Relaxed structures from a DFT study of ZrCp(NMe2)3 adsorbed on Si(100)-(2×1), with one OH and one H on each dimer, and every OH on the same side of the row

They can include metastable forms and reference structures, such as a clean host or a free molecule. Learned potentials proposed many of the starting structures, and made any amorphous part.

A slab (C11H47N3O4Si56Zr), relaxed in r2SCAN+rVV10 with the first 32 atoms held:
122
Lattice="10.8715 0 0 0 10.8715 0 0 0 35" pbc="T T F"
H 0.806 0.806 5.006
H 6.239 0.804 5
H 1.912 1.912 5.006
H 7.35 1.914 5
H 3.524 3.524 5.006
H 8.957 3.522 5
H 4.63 4.63 5.006
H 10.068 4.632 5
H 0.804 6.239 5
H 6.242 6.242 5.006
H 7.348 7.348 5.006
H 1.914 7.35 5
H 3.522 8.957 5
H 8.959 8.959 5.006
H 4.632 10.068 5
H 10.066 10.066 5.006
Si 0 0 5.928
Si 5.436 0 5.928
Si 2.718 2.718 5.928
Si 8.154 2.718 5.928
Si 0 5.436 5.928
Si 5.436 5.436 5.928
Si 2.718 8.154 5.928
Si 8.154 8.154 5.928
Si 4.077 1.359 7.287
Si 9.513 1.359 7.287
Si 1.359 4.077 7.287
Si 6.795 4.077 7.287
Si 4.077 6.795 7.287
Si 9.513 6.795 7.287
Si 1.359 9.513 7.287
Si 6.795 9.513 7.287
Si 8.134 0.025 8.645
Si 5.464 2.706 8.644
Si 10.846 2.739 8.641
Si 8.164 5.411 8.645
Si 2.697 5.462 8.646
Si 0.03 8.14 8.646
Si 5.41 8.174 8.643
Si 2.735 10.838 8.642
Si 1.347 1.344 9.912
Si 4.091 4.095 9.925
Si 6.772 6.782 9.929
Si 9.527 9.526 9.926
Si 6.803 1.369 10.078
Si 9.506 4.075 10.074
Si 1.371 6.806 10.085
Si 4.065 9.496 10.082
Si 2.747 2.684 11.187
Si 8.182 8.121 11.201
Si 10.868 0.015 11.282
Si 5.411 5.457 11.302
Si 0.006 5.433 11.45
Si 5.435 10.866 11.442
Si 8.161 2.721 11.494
Si 2.73 8.139 11.523
Si 1.456 3.983 12.619
Si 6.873 9.42 12.631
Si 4.015 1.411 12.7
Si 6.727 4.148 12.739
Si 9.45 6.846 12.716
Si 1.296 9.587 12.749
Si 9.581 1.316 12.796
Si 4.122 6.718 12.861
Si 2.223 0.521 13.941
Si 4.936 3.192 13.921
Si 7.658 5.942 13.948
Si 10.345 8.662 13.914
Si 8.609 10.34 13.909
Si 0.548 2.272 13.952
Si 3.155 4.841 13.997
Si 5.985 7.694 13.961
H 2.62 0.182 15.344
H 5.322 2.76 15.3
H 10.646 8.306 15.33
H 8.04 5.587 15.35
O 7.965 10.588 15.441
O 0.243 2.849 15.483
O 2.465 4.961 15.48
O 5.703 8.285 15.498
H 0.848 3.577 15.711
H 6.284 9.022 15.73
H 8.494 0.239 16.05
H 3.388 8.29 16.06
H 3.018 5.052 16.379
H 2.152 7.084 16.432
H 1.707 8.788 16.386
H 5.498 4.898 16.535
H 10.32 5.772 16.672
C 2.506 8.096 16.683
H 4.021 3.019 17.202
H 5.167 6.516 17.169
H 0.01 7.332 17.29
C 5.117 5.452 17.405
C 10.522 6.346 17.588
N 3.748 5.055 17.719
H 4.193 9.798 17.853
C 3.676 3.635 18.043
H 9.56 6.487 18.104
N 2.819 8.223 18.101
H 10.663 3.746 18.16
H 5.809 5.248 18.236
H 2.531 10.306 18.167
H 2.642 3.344 18.253
N 0.612 5.673 18.441
C 3.286 9.549 18.422
H 4.293 3.376 18.916
Zr 2.5 6.38 18.881
C 0.048 4.447 18.967
H 9.998 4.639 19.538
H 3.51 9.634 19.485
H 0.751 3.94 19.633
H 5.009 5.26 20.527
H 4.742 7.922 20.608
C 4.107 5.801 20.773
C 3.968 7.202 20.826
H 2.639 4.166 21.136
C 2.853 5.224 21.093
C 2.624 7.496 21.165
C 1.938 6.272 21.341
H 2.194 8.481 21.266
H 0.895 6.158 21.596

A slab (C11H47N3O4Si56Zr), relaxed in r2SCAN+rVV10 with the first 32 atoms held:
122
Lattice="10.8715 0 0 0 10.8715 0 0 0 35" pbc="T T F"
H 0.806 0.806 5.006
H 6.239 0.804 5
H 1.912 1.912 5.006
H 7.35 1.914 5
H 3.524 3.524 5.006
H 8.957 3.522 5
H 4.63 4.63 5.006
H 10.068 4.632 5
H 0.804 6.239 5
H 6.242 6.242 5.006
H 7.348 7.348 5.006
H 1.914 7.35 5
H 3.522 8.957 5
H 8.959 8.959 5.006
H 4.632 10.068 5
H 10.066 10.066 5.006
Si 0 0 5.928
Si 5.436 0 5.928
Si 2.718 2.718 5.928
Si 8.154 2.718 5.928
Si 0 5.436 5.928
Si 5.436 5.436 5.928
Si 2.718 8.154 5.928
Si 8.154 8.154 5.928
Si 4.077 1.359 7.287
Si 9.513 1.359 7.287
Si 1.359 4.077 7.287
Si 6.795 4.077 7.287
Si 4.077 6.795 7.287
Si 9.513 6.795 7.287
Si 1.359 9.513 7.287
Si 6.795 9.513 7.287
Si 8.13 0.024 8.643
Si 5.457 2.704 8.646
Si 10.848 2.742 8.643
Si 8.169 5.415 8.645
Si 2.695 5.458 8.645
Si 0.027 8.133 8.643
Si 5.415 8.176 8.645
Si 2.74 10.844 8.639
Si 1.357 1.351 9.91
Si 4.076 4.083 9.93
Si 6.785 6.79 9.93
Si 9.517 9.515 9.917
Si 6.799 1.369 10.077
Si 9.509 4.081 10.078
Si 1.361 6.796 10.082
Si 4.075 9.51 10.079
Si 0 0.003 11.241
Si 2.729 2.689 11.224
Si 8.181 8.132 11.229
Si 5.422 5.444 11.27
Si 5.44 0.006 11.462
Si 8.159 2.723 11.485
Si 0.006 5.428 11.474
Si 2.727 8.146 11.485
Si 9.597 1.303 12.741
Si 4.02 1.423 12.731
Si 1.438 3.979 12.683
Si 6.723 4.148 12.734
Si 9.456 6.853 12.741
Si 6.883 9.443 12.672
Si 1.294 9.583 12.711
Si 4.133 6.73 12.783
Si 2.221 0.494 13.93
Si 4.93 3.228 13.946
Si 7.635 5.954 13.938
Si 5.952 7.694 13.936
Si 10.373 8.671 13.927
Si 8.647 10.367 13.923
Si 0.518 2.225 13.98
Si 3.173 4.907 13.962
H 2.591 0.075 15.319
H 5.315 2.845 15.342
H 10.746 8.341 15.338
O 2.479 5.153 15.417
H 7.961 5.594 15.351
O 0.009 2.596 15.507
O 5.558 8.207 15.477
O 8.093 10.72 15.463
H 6.102 8.937 15.796
H 8.606 0.512 15.936
H 0.645 2.941 16.173
H 2.812 5.57 16.283
H 0.49 5.383 16.54
H 3.101 7.957 16.564
H 2.877 1.816 16.749
H 9.698 4.832 16.694
H 10.078 6.574 16.707
C 10.408 5.586 17.056
H 4.962 6.478 17.11
H 3.561 3.338 17.286
H 1.506 7.656 17.276
C 2.581 7.59 17.459
H 0.603 1.156 17.619
C 2.908 2.515 17.596
N 2.967 6.213 17.764
N 1.582 3.005 17.933
C 4.405 6.125 17.987
H 4.707 5.092 18.183
H 2.831 8.271 18.286
C 0.725 1.927 18.392
H 3.389 1.985 18.436
N 10.551 5.55 18.505
H 10.603 2.312 18.637
Zr 1.59 4.935 18.779
H 4.727 6.738 18.843
H 8.517 5.161 18.873
H 8.964 6.869 18.927
C 9.314 5.856 19.174
H 1.13 1.426 19.287
H 9.43 5.79 20.256
H 4.175 4.419 20.539
C 3.142 4.657 20.747
H 3.141 6.885 20.773
H 2.194 2.648 20.893
C 2.097 3.722 20.933
C 2.599 5.957 20.878
C 1.217 5.826 21.128
C 0.904 4.443 21.163
H 10.797 4.015 21.322
H 0.518 6.638 21.252

A slab (C11H47N3O4Si56Zr), relaxed in r2SCAN+rVV10 with the first 32 atoms held:
122
Lattice="10.8715 0 0 0 10.8715 0 0 0 35" pbc="T T F"
H 0.806 0.806 5.006
H 6.239 0.804 5
H 1.912 1.912 5.006
H 7.35 1.914 5
H 3.524 3.524 5.006
H 8.957 3.522 5
H 4.63 4.63 5.006
H 10.068 4.632 5
H 0.804 6.239 5
H 6.242 6.242 5.006
H 7.348 7.348 5.006
H 1.914 7.35 5
H 3.522 8.957 5
H 8.959 8.959 5.006
H 4.632 10.068 5
H 10.066 10.066 5.006
Si 0 0 5.928
Si 5.436 0 5.928
Si 2.718 2.718 5.928
Si 8.154 2.718 5.928
Si 0 5.436 5.928
Si 5.436 5.436 5.928
Si 2.718 8.154 5.928
Si 8.154 8.154 5.928
Si 4.077 1.359 7.287
Si 9.513 1.359 7.287
Si 1.359 4.077 7.287
Si 6.795 4.077 7.287
Si 4.077 6.795 7.287
Si 9.513 6.795 7.287
Si 1.359 9.513 7.287
Si 6.795 9.513 7.287
Si 8.131 0.022 8.641
Si 5.447 2.703 8.647
Si 10.851 2.744 8.642
Si 8.18 5.417 8.646
Si 2.69 5.457 8.646
Si 0.024 8.123 8.644
Si 5.415 8.177 8.64
Si 2.742 10.853 8.644
Si 1.366 1.37 9.921
Si 4.059 4.078 9.937
Si 6.798 6.801 9.92
Si 9.512 9.505 9.913
Si 6.794 1.366 10.069
Si 9.528 4.087 10.082
Si 1.349 6.779 10.09
Si 4.075 9.506 10.074
Si 5.437 5.441 11.231
Si 8.167 8.146 11.249
Si 0.017 10.856 11.211
Si 2.702 2.722 11.279
Si 8.169 2.721 11.454
Si 0.012 5.418 11.523
Si 2.718 8.136 11.467
Si 5.44 10.87 11.458
Si 9.605 1.284 12.674
Si 4.012 1.406 12.718
Si 6.739 4.15 12.693
Si 4.142 6.718 12.726
Si 6.865 9.453 12.712
Si 1.296 9.57 12.702
Si 1.429 3.991 12.824
Si 9.438 6.858 12.756
Si 2.228 0.469 13.931
Si 4.975 3.191 13.9
Si 7.594 5.962 13.926
Si 5.909 7.684 13.939
Si 10.362 8.685 13.921
Si 8.657 10.399 13.917
Si 0.485 2.146 13.999
Si 3.283 4.92 13.992
H 10.157 4.934 15.134
H 2.597 0.061 15.323
H 5.408 2.795 15.275
H 7.859 5.595 15.347
H 10.738 8.383 15.336
O 10.792 2.299 15.539
O 3.012 5.447 15.533
O 5.472 8.128 15.485
O 8.207 10.852 15.459
H 0.735 5.777 15.705
H 5.981 8.861 15.847
H 8.796 0.638 15.85
C 10.621 5.42 16.006
H 0.081 3.098 16.126
H 3.224 2.411 16.324
H 3.055 4.829 16.3
H 9.992 6.286 16.253
H 8.825 3.651 16.697
H 5.127 3.946 17.132
N 10.722 4.487 17.12
H 0.993 7.624 17.206
H 1.805 2.301 17.364
C 2.878 2.528 17.361
C 9.383 4.077 17.541
H 3.523 7.017 17.743
N 3.145 3.869 17.879
H 8.792 4.928 17.916
H 3.379 1.758 17.961
C 4.569 4.091 18.065
C 1.362 7.26 18.153
H 9.443 3.318 18.322
H 4.758 5.105 18.413
C 2.704 6.944 18.444
Zr 1.385 4.724 18.577
H 4.981 3.388 18.802
C 0.586 6.999 19.309
H 10.39 7.14 19.398
C 2.764 6.491 19.785
H 2.411 2.137 20.044
N 0.768 3.443 20.06
H 3.65 6.163 20.308
C 1.458 6.534 20.324
H 9.93 4.612 20.445
H 0.909 1.419 20.644
C 1.512 2.338 20.626
H 9.768 2.911 20.883
C 10.472 3.755 20.856
H 1.174 6.249 21.326
H 1.818 2.547 21.662
H 10.739 3.994 21.898

A slab (C11H47N3O4Si56Zr), relaxed in r2SCAN+rVV10 with the first 32 atoms held:
122
Lattice="10.8715 0 0 0 10.8715 0 0 0 35" pbc="T T F"
H 0.806 0.806 5.006
H 6.239 0.804 5
H 1.912 1.912 5.006
H 7.35 1.914 5
H 3.524 3.524 5.006
H 8.957 3.522 5
H 4.63 4.63 5.006
H 10.068 4.632 5
H 0.804 6.239 5
H 6.242 6.242 5.006
H 7.348 7.348 5.006
H 1.914 7.35 5
H 3.522 8.957 5
H 8.959 8.959 5.006
H 4.632 10.068 5
H 10.066 10.066 5.006
Si 0 0 5.928
Si 5.436 0 5.928
Si 2.718 2.718 5.928
Si 8.154 2.718 5.928
Si 0 5.436 5.928
Si 5.436 5.436 5.928
Si 2.718 8.154 5.928
Si 8.154 8.154 5.928
Si 4.077 1.359 7.287
Si 9.513 1.359 7.287
Si 1.359 4.077 7.287
Si 6.795 4.077 7.287
Si 4.077 6.795 7.287
Si 9.513 6.795 7.287
Si 1.359 9.513 7.287
Si 6.795 9.513 7.287
Si 8.135 0.023 8.645
Si 5.467 2.703 8.642
Si 10.847 2.74 8.645
Si 8.168 5.407 8.644
Si 2.695 5.46 8.643
Si 0.028 8.14 8.644
Si 5.413 8.175 8.644
Si 2.732 10.843 8.644
Si 1.343 1.346 9.923
Si 4.091 4.09 9.915
Si 6.785 6.784 9.922
Si 9.525 9.524 9.927
Si 6.808 1.37 10.079
Si 9.504 4.071 10.082
Si 1.363 6.801 10.078
Si 4.071 9.506 10.077
Si 2.756 2.683 11.192
Si 8.193 8.114 11.207
Si 10.855 0.015 11.289
Si 5.419 5.452 11.275
Si 5.447 10.868 11.446
Si 8.162 2.716 11.509
Si 10.869 5.437 11.457
Si 2.721 8.147 11.494
Si 1.445 3.977 12.618
Si 6.889 9.419 12.626
Si 4.026 1.411 12.71
Si 6.723 4.159 12.734
Si 9.452 6.848 12.744
Si 1.29 9.578 12.735
Si 9.571 1.301 12.828
Si 4.131 6.737 12.801
Si 2.239 0.492 13.93
Si 0.572 2.24 13.942
Si 4.926 3.218 13.921
Si 3.165 4.882 13.926
Si 5.962 7.708 13.946
Si 10.37 8.654 13.948
Si 7.637 5.952 13.956
Si 8.607 10.314 13.955
H 2.615 0.145 15.335
H 5.291 2.851 15.323
O 2.46 5.094 15.433
H 7.971 5.568 15.361
H 10.738 8.299 15.353
O 0.318 2.808 15.486
O 5.6 8.295 15.457
O 7.914 10.493 15.459
H 0.924 3.53 15.71
H 6.177 9.021 15.733
H 8.568 2.697 16.037
H 8.228 0.303 16.071
H 3.025 5.455 16.125
H 5.118 5.44 16.18
H 9.977 6.278 16.435
H 10.163 4.544 16.704
H 6.224 1.741 16.971
C 8.372 2.339 17.039
C 10.021 5.497 17.207
C 5.342 5.74 17.222
H 6.201 6.407 17.163
H 4.046 3.39 17.277
C 7.138 1.851 17.536
H 4.493 6.341 17.59
H 8.343 7.522 17.708
H 0.04 5.711 17.821
H 10.336 2.642 18.04
N 8.817 5.479 18.002
C 9.305 2.331 18.108
N 5.601 4.602 18.067
C 4.422 3.783 18.235
C 8.527 6.806 18.525
Zr 7.491 4.085 18.733
H 3.602 4.356 18.697
C 7.307 1.558 18.909
H 4.623 2.927 18.886
H 9.362 7.198 19.126
H 7.639 6.797 19.166
C 8.648 1.853 19.259
H 6.55 1.172 19.576
H 9.083 1.738 20.241
N 7.382 4.522 20.75
H 9.479 4.501 20.877
H 5.303 4.623 20.976
C 8.601 4.564 21.527
C 6.21 4.635 21.585
H 8.684 5.503 22.096
H 6.214 5.576 22.158
H 8.663 3.737 22.255
H 6.14 3.816 22.318

A slab (C11H47N3O4Si56Zr), relaxed in r2SCAN+rVV10 with the first 32 atoms held:
122
Lattice="10.8715 0 0 0 10.8715 0 0 0 35" pbc="T T F"
H 0.806 0.806 5.006
H 6.239 0.804 5
H 1.912 1.912 5.006
H 7.35 1.914 5
H 3.524 3.524 5.006
H 8.957 3.522 5
H 4.63 4.63 5.006
H 10.068 4.632 5
H 0.804 6.239 5
H 6.242 6.242 5.006
H 7.348 7.348 5.006
H 1.914 7.35 5
H 3.522 8.957 5
H 8.959 8.959 5.006
H 4.632 10.068 5
H 10.066 10.066 5.006
Si 0 0 5.928
Si 5.436 0 5.928
Si 2.718 2.718 5.928
Si 8.154 2.718 5.928
Si 0 5.436 5.928
Si 5.436 5.436 5.928
Si 2.718 8.154 5.928
Si 8.154 8.154 5.928
Si 4.077 1.359 7.287
Si 9.513 1.359 7.287
Si 1.359 4.077 7.287
Si 6.795 4.077 7.287
Si 4.077 6.795 7.287
Si 9.513 6.795 7.287
Si 1.359 9.513 7.287
Si 6.795 9.513 7.287
Si 8.134 0.021 8.639
Si 5.452 2.708 8.646
Si 10.851 2.742 8.646
Si 8.175 5.411 8.646
Si 2.692 5.457 8.643
Si 0.032 8.125 8.642
Si 5.413 8.178 8.642
Si 2.734 10.852 8.645
Si 1.36 1.367 9.931
Si 4.064 4.085 9.934
Si 6.786 6.79 9.921
Si 9.527 9.514 9.908
Si 6.804 1.372 10.063
Si 9.52 4.081 10.086
Si 1.356 6.779 10.088
Si 4.07 9.508 10.075
Si 0.002 0 11.243
Si 8.19 8.129 11.211
Si 2.72 2.715 11.265
Si 5.415 5.452 11.258
Si 5.441 0.014 11.438
Si 8.166 2.716 11.475
Si 0.018 5.41 11.508
Si 2.723 8.132 11.477
Si 6.884 9.451 12.63
Si 9.599 1.299 12.743
Si 4.034 1.422 12.724
Si 6.718 4.144 12.7
Si 9.452 6.853 12.74
Si 1.299 9.567 12.703
Si 1.437 3.975 12.784
Si 4.122 6.723 12.785
Si 2.252 0.462 13.913
Si 4.951 3.222 13.939
Si 7.603 5.956 13.898
Si 5.966 7.702 13.883
Si 10.363 8.68 13.918
Si 8.632 10.363 13.903
Si 0.537 2.147 14.021
Si 3.203 4.926 14.052
H 9.941 4.67 15.129
H 0.486 5.737 15.077
H 2.622 0.078 15.313
H 5.418 2.82 15.303
H 7.82 5.628 15.338
H 10.726 8.375 15.338
O 8.044 10.669 15.442
O 5.702 8.214 15.46
O 0.153 2.341 15.598
O 2.768 5.317 15.566
C 10.583 5.334 15.731
H 6.285 8.941 15.719
H 8.591 0.381 15.979
H 0.366 3.225 16.091
H 9.943 6.165 16.058
H 2.368 7.862 16.077
H 3.486 2.458 16.498
H 4.438 6.802 16.62
H 3.655 8.977 16.554
N 0.298 4.618 16.849
C 3.005 8.174 16.908
H 9.386 3.575 17.301
N 3.803 7.027 17.384
C 3.398 2.916 17.472
H 0.126 7.231 17.547
H 5.266 4.111 17.635
Zr 2.268 5.183 17.553
H 2.385 8.538 17.723
C 10.115 4.242 17.784
H 1.417 2.185 18.148
C 4.329 3.792 18.07
H 9.565 5.118 18.15
C 2.299 2.775 18.349
H 5.198 8.338 18.302
C 4.629 7.43 18.528
C 0.32 7.295 18.621
H 10.528 3.723 18.651
H 5.329 6.633 18.776
H 0.561 8.348 18.843
N 1.38 6.396 19.034
H 10.248 7.076 19.144
C 3.803 4.192 19.325
H 3.985 7.617 19.387
C 2.551 3.558 19.497
H 4.278 4.86 20.027
H 1.89 3.675 20.343
C 1.612 6.571 20.448
H 1.868 7.615 20.694
H 2.425 5.941 20.807
H 0.712 6.328 21.037

A slab (C11H47N3O4Si56Zr), relaxed in r2SCAN+rVV10 with the first 32 atoms held:
122
Lattice="10.8715 0 0 0 10.8715 0 0 0 35" pbc="T T F"
H 0.806 0.806 5.006
H 6.239 0.804 5
H 1.912 1.912 5.006
H 7.35 1.914 5
H 3.524 3.524 5.006
H 8.957 3.522 5
H 4.63 4.63 5.006
H 10.068 4.632 5
H 0.804 6.239 5
H 6.242 6.242 5.006
H 7.348 7.348 5.006
H 1.914 7.35 5
H 3.522 8.957 5
H 8.959 8.959 5.006
H 4.632 10.068 5
H 10.066 10.066 5.006
Si 0 0 5.928
Si 5.436 0 5.928
Si 2.718 2.718 5.928
Si 8.154 2.718 5.928
Si 0 5.436 5.928
Si 5.436 5.436 5.928
Si 2.718 8.154 5.928
Si 8.154 8.154 5.928
Si 4.077 1.359 7.287
Si 9.513 1.359 7.287
Si 1.359 4.077 7.287
Si 6.795 4.077 7.287
Si 4.077 6.795 7.287
Si 9.513 6.795 7.287
Si 1.359 9.513 7.287
Si 6.795 9.513 7.287
Si 8.132 0.026 8.639
Si 5.45 2.706 8.646
Si 10.849 2.744 8.64
Si 8.174 5.417 8.649
Si 2.695 5.458 8.646
Si 0.027 8.125 8.643
Si 5.416 8.171 8.642
Si 2.741 10.847 8.643
Si 1.362 1.366 9.913
Si 4.068 4.083 9.939
Si 6.787 6.792 9.935
Si 9.517 9.514 9.907
Si 6.798 1.371 10.067
Si 9.526 4.088 10.081
Si 1.357 6.784 10.089
Si 4.072 9.494 10.075
Si 8.172 8.15 11.23
Si 0.014 10.865 11.219
Si 2.708 2.716 11.254
Si 5.425 5.438 11.272
Si 5.44 10.866 11.439
Si 8.17 2.725 11.462
Si 0.018 5.421 11.508
Si 2.723 8.127 11.489
Si 9.602 1.293 12.691
Si 4.013 1.397 12.693
Si 6.749 4.145 12.725
Si 9.453 6.875 12.733
Si 6.867 9.454 12.686
Si 1.299 9.578 12.705
Si 1.434 3.979 12.784
Si 4.121 6.701 12.791
Si 2.233 0.483 13.924
Si 4.967 3.164 13.895
Si 7.622 5.987 13.912
Si 5.921 7.7 13.932
Si 10.358 8.702 13.918
Si 8.642 10.4 13.907
Si 0.494 2.164 13.997
Si 3.25 4.859 14.038
H 10.093 4.898 15.066
H 0.691 5.891 15.139
H 2.621 0.092 15.318
H 5.342 2.725 15.283
H 7.954 5.667 15.327
H 10.73 8.417 15.338
O 8.149 10.818 15.45
O 0.001 2.406 15.539
O 5.522 8.181 15.485
O 2.936 5.111 15.613
C 10.744 5.482 15.735
H 6.039 8.929 15.803
H 8.725 0.591 15.877
H 0.296 3.257 16.049
H 5.38 5.492 16.03
H 10.139 6.323 16.099
H 6.675 4.494 16.74
H 2.616 8.098 16.698
N 0.374 4.66 16.822
H 2.426 2.549 16.968
C 5.784 5.092 16.957
H 4.622 3.466 17.064
H 9.315 3.897 17.221
N 4.758 4.295 17.645
Zr 2.377 5.084 17.559
H 6.079 5.93 17.589
C 2.474 7.597 17.646
C 10.152 4.382 17.744
H 0.262 7.418 17.81
H 1.312 1.72 18.03
C 2.245 2.301 18.028
H 9.755 5.304 18.201
C 1.239 7.227 18.228
H 3.063 1.632 18.343
H 4.562 7.287 18.326
H 10.488 3.72 18.543
C 3.506 7.153 18.504
H 6.246 3.345 18.838
N 2.161 3.493 18.848
C 5.275 3.842 18.944
H 4.564 3.165 19.41
C 1.507 6.559 19.445
H 5.404 4.709 19.593
C 2.909 6.509 19.616
H 0.767 6.136 20.109
C 1.917 3.178 20.229
H 0.965 2.639 20.362
H 3.431 6.054 20.444
H 2.702 2.526 20.647
H 1.879 4.086 20.831

A slab (C11H47N3O4Si56Zr), relaxed in r2SCAN+rVV10 with the first 32 atoms held:
122
Lattice="10.8715 0 0 0 10.8715 0 0 0 35" pbc="T T F"
H 0.806 0.806 5.006
H 6.239 0.804 5
H 1.912 1.912 5.006
H 7.35 1.914 5
H 3.524 3.524 5.006
H 8.957 3.522 5
H 4.63 4.63 5.006
H 10.068 4.632 5
H 0.804 6.239 5
H 6.242 6.242 5.006
H 7.348 7.348 5.006
H 1.914 7.35 5
H 3.522 8.957 5
H 8.959 8.959 5.006
H 4.632 10.068 5
H 10.066 10.066 5.006
Si 0 0 5.928
Si 5.436 0 5.928
Si 2.718 2.718 5.928
Si 8.154 2.718 5.928
Si 0 5.436 5.928
Si 5.436 5.436 5.928
Si 2.718 8.154 5.928
Si 8.154 8.154 5.928
Si 4.077 1.359 7.287
Si 9.513 1.359 7.287
Si 1.359 4.077 7.287
Si 6.795 4.077 7.287
Si 4.077 6.795 7.287
Si 9.513 6.795 7.287
Si 1.359 9.513 7.287
Si 6.795 9.513 7.287
Si 8.131 0.024 8.636
Si 5.45 2.711 8.649
Si 10.85 2.74 8.643
Si 8.169 5.413 8.647
Si 2.699 5.459 8.643
Si 0.038 8.125 8.642
Si 5.41 8.175 8.643
Si 2.736 10.847 8.647
Si 1.361 1.365 9.925
Si 4.072 4.095 9.944
Si 6.77 6.782 9.928
Si 9.523 9.513 9.896
Si 6.795 1.365 10.064
Si 9.517 4.079 10.077
Si 1.377 6.791 10.09
Si 4.067 9.498 10.083
Si 8.18 8.129 11.192
Si 10.869 10.868 11.23
Si 2.72 2.72 11.252
Si 5.412 5.453 11.3
Si 5.432 0.002 11.445
Si 8.155 2.716 11.466
Si 0.03 5.416 11.476
Si 2.744 8.124 11.517
Si 6.88 9.432 12.631
Si 9.59 1.302 12.716
Si 4.022 1.425 12.716
Si 6.727 4.131 12.726
Si 9.457 6.844 12.69
Si 1.294 9.577 12.703
Si 1.435 3.99 12.758
Si 4.144 6.716 12.87
Si 2.204 0.513 13.888
Si 7.679 5.919 13.913
Si 10.334 8.675 13.872
Si 8.624 10.373 13.881
Si 0.474 2.213 14.004
Si 4.948 3.202 13.956
Si 6.037 7.682 13.951
Si 3.185 4.877 14.089
H 2.611 0.096 15.257
H 5.373 2.789 15.332
H 8.044 5.565 15.319
H 10.607 8.322 15.299
O 8.063 10.687 15.428
O 10.834 2.527 15.522
O 5.863 8.232 15.52
O 2.697 5.125 15.623
H 2.862 8.976 15.553
H 3.629 7.383 15.712
H 6.422 8.993 15.723
H 8.564 0.476 15.918
H 1.238 7.354 15.963
C 3.066 8.147 16.234
H 0.622 2.864 16.257
H 10.855 5.278 16.273
H 3.22 2.496 16.381
N 1.831 7.56 16.768
H 2.167 1.19 16.937
H 9.74 6.46 16.971
H 0.984 9.492 17.045
H 3.676 8.521 17.055
C 2.603 2.157 17.217
C 10.286 5.528 17.186
H 9.546 4.72 17.288
N 1.558 3.122 17.519
Zr 2.135 5.24 17.586
H 5.033 6.558 17.561
C 1.108 8.545 17.584
H 4.956 3.901 17.881
H 0.131 8.157 17.858
H 3.268 1.968 18.075
H 0.28 1.594 18.217
N 0.274 5.642 18.348
C 4.447 6.025 18.297
C 0.696 2.557 18.549
C 4.411 4.624 18.47
H 1.672 8.74 18.496
H 10.741 3.231 18.771
C 3.559 6.599 19.236
H 9.811 6.881 19.415
H 3.367 7.653 19.363
H 1.236 2.364 19.491
C 3.505 4.334 19.519
C 10.394 5.954 19.533
H 9.669 5.161 19.775
H 3.252 3.352 19.886
C 2.983 5.555 19.994
H 0.182 6.08 20.39
H 2.269 5.668 20.795
